Relaxed surfaces of Mg3In5 (Cmmm)

Miller indices refer to the conventional cell with roughly a = 9.2 Å, b = 8.8 Å, c = 4.6 Å. A slab's termination, or an adsorbate's site, needn't be the most stable one. Unless it was free, the lattice is the bulk crystal's, which may come from another functional.

A (221) slab with OH added as an adsorbate (1 H, 20 In, 12 Mg and 1 O atoms), relaxed in r2SCAN with the first 16 atoms held:
34
Lattice="6.4004 0 0 0.1136 11.1814 0 0 0 22.3582" pbc="T T F"
In 1.416 1.035 5.886
In 3.193 3.793 5.901
In 3.232 9.412 5.879
Mg 6.365 3.762 6.028
In 6.449 9.362 6.018
Mg 4.628 0.966 6.086
In 4.951 6.516 6.055
Mg 1.738 6.613 6.056
In 6.306 1.912 8.619
In 3.075 1.986 8.605
In 1.501 4.762 8.576
In 3.274 7.543 8.618
Mg 1.705 10.344 8.583
Mg 4.715 4.715 8.672
Mg 6.437 7.519 8.653
In 4.92 10.247 8.673
In 3.14 0.032 11.175
Mg 1.454 2.898 11.189
In 3.109 5.682 11.226
In 1.508 8.586 11.223
Mg 6.307 0.119 11.258
In 6.284 5.681 11.258
Mg 4.76 8.434 11.307
In 4.697 2.845 11.444
In 1.7 0.953 13.714
In 2.852 3.922 13.824
Mg 1.504 6.708 13.803
In 6.474 9.428 13.907
In 4.757 6.548 14.019
In 3.288 9.308 13.993
Mg 4.751 0.912 14.052
Mg 6.152 3.827 14.054
O 5.604 2.293 15.156
H 6.081 2.055 15.957

A (221) slab (20 In and 12 Mg atoms), relaxed in r2SCAN with the first 16 atoms held:
32
Lattice="6.4004 0 0 0.1136 11.1814 0 0 0 22.3582" pbc="T T F"
In 1.416 1.035 5.886
In 3.193 3.793 5.901
In 3.232 9.412 5.879
Mg 6.365 3.762 6.028
In 6.449 9.362 6.018
Mg 4.628 0.966 6.086
In 4.951 6.516 6.055
Mg 1.738 6.613 6.056
In 6.306 1.912 8.619
In 3.075 1.986 8.605
In 1.501 4.762 8.576
In 3.274 7.543 8.618
Mg 1.705 10.344 8.583
Mg 4.715 4.715 8.672
Mg 6.437 7.519 8.653
In 4.92 10.247 8.673
Mg 6.255 0.107 11.231
Mg 1.608 2.901 11.214
In 1.477 8.582 11.217
In 3.01 0.086 11.278
In 4.843 2.867 11.3
In 3.259 5.653 11.268
In 6.429 5.718 11.255
Mg 4.689 8.481 11.316
Mg 4.556 1.016 13.849
Mg 1.711 6.716 13.781
In 1.34 1.117 13.887
Mg 6.36 3.88 13.86
In 6.368 9.454 13.918
In 3.14 3.845 13.953
In 4.907 6.639 14.03
In 3.153 9.45 14.039

A (221) slab with O2H added as an adsorbate (1 H, 20 In, 12 Mg and 2 O atoms), relaxed in r2SCAN with the first 16 atoms held:
35
Lattice="6.4004 0 0 0.1136 11.1814 0 0 0 22.3582" pbc="T T F"
In 1.416 1.035 5.886
In 3.193 3.793 5.901
In 3.232 9.412 5.879
Mg 6.365 3.762 6.028
In 6.449 9.362 6.018
Mg 4.628 0.966 6.086
In 4.951 6.516 6.055
Mg 1.738 6.613 6.056
In 6.306 1.912 8.619
In 3.075 1.986 8.605
In 1.501 4.762 8.576
In 3.274 7.543 8.618
Mg 1.705 10.344 8.583
Mg 4.715 4.715 8.672
Mg 6.437 7.519 8.653
In 4.92 10.247 8.673
In 3.102 5.697 11.238
Mg 6.302 0.105 11.275
In 3.061 0.175 11.259
Mg 1.645 2.947 11.252
In 4.941 2.878 11.323
In 6.337 5.756 11.26
Mg 4.599 8.544 11.285
In 1.417 8.568 11.271
O 6.281 5.754 13.435
In 3.287 3.697 13.824
Mg 4.656 0.984 13.872
In 1.35 1.231 13.887
In 4.28 6.701 13.893
In 6.16 9.428 13.936
In 2.928 9.537 13.976
Mg 0.054 4.05 14.405
Mg 1.189 6.72 14.533
O 0.88 5.224 15.774
H 1.374 4.978 16.556

A (221) slab with O2H added as an adsorbate (1 H, 20 In, 12 Mg and 2 O atoms), relaxed in r2SCAN with the first 16 atoms held:
35
Lattice="6.4004 0 0 0.1136 11.1814 0 0 0 22.3582" pbc="T T F"
In 1.416 1.035 5.886
In 3.193 3.793 5.901
In 3.232 9.412 5.879
Mg 6.365 3.762 6.028
In 6.449 9.362 6.018
Mg 4.628 0.966 6.086
In 4.951 6.516 6.055
Mg 1.738 6.613 6.056
In 6.306 1.912 8.619
In 3.075 1.986 8.605
In 1.501 4.762 8.576
In 3.274 7.543 8.618
Mg 1.705 10.344 8.583
Mg 4.715 4.715 8.672
Mg 6.437 7.519 8.653
In 4.92 10.247 8.673
In 3.016 0.142 11.182
Mg 6.253 0.124 11.196
Mg 1.507 2.982 11.199
In 4.733 2.914 11.303
In 1.546 8.53 11.255
Mg 4.718 8.484 11.295
In 3.054 5.725 11.395
In 6.271 5.767 11.372
Mg 4.514 0.91 13.777
In 1.346 1.074 13.794
Mg 6.25 3.761 13.846
In 6.418 9.491 13.763
In 3.074 3.646 13.977
In 3.17 9.321 14.046
In 5.403 6.647 14.372
O 3.551 7.431 15.034
Mg 2.142 6.182 15.182
O 0.486 6.469 16.108
H 0.366 7.086 16.836

A (221) slab with O2H added as an adsorbate (1 H, 20 In, 12 Mg and 2 O atoms), relaxed in r2SCAN with the first 16 atoms held:
35
Lattice="6.4004 0 0 0.1136 11.1814 0 0 0 22.3582" pbc="T T F"
In 1.416 1.035 5.886
In 3.193 3.793 5.901
In 3.232 9.412 5.879
Mg 6.365 3.762 6.028
In 6.449 9.362 6.018
Mg 4.628 0.966 6.086
In 4.951 6.516 6.055
Mg 1.738 6.613 6.056
In 6.306 1.912 8.619
In 3.075 1.986 8.605
In 1.501 4.762 8.576
In 3.274 7.543 8.618
Mg 1.705 10.344 8.583
Mg 4.715 4.715 8.672
Mg 6.437 7.519 8.653
In 4.92 10.247 8.673
Mg 6.229 0.116 11.231
In 3.014 0.165 11.194
Mg 1.626 2.936 11.228
In 0.086 5.714 11.216
In 4.856 2.938 11.29
In 3.26 5.705 11.307
Mg 4.629 8.49 11.307
In 1.419 8.557 11.333
Mg 4.562 1.061 13.82
In 1.337 1.086 13.908
Mg 6.392 3.793 13.876
In 5.032 6.525 13.895
In 6.163 9.461 13.876
In 3.173 3.801 13.964
Mg 1.698 6.516 13.995
In 3.054 9.596 13.972
O 2.248 7.893 15.299
O 3.207 7.2 16.209
H 2.998 7.652 17.037
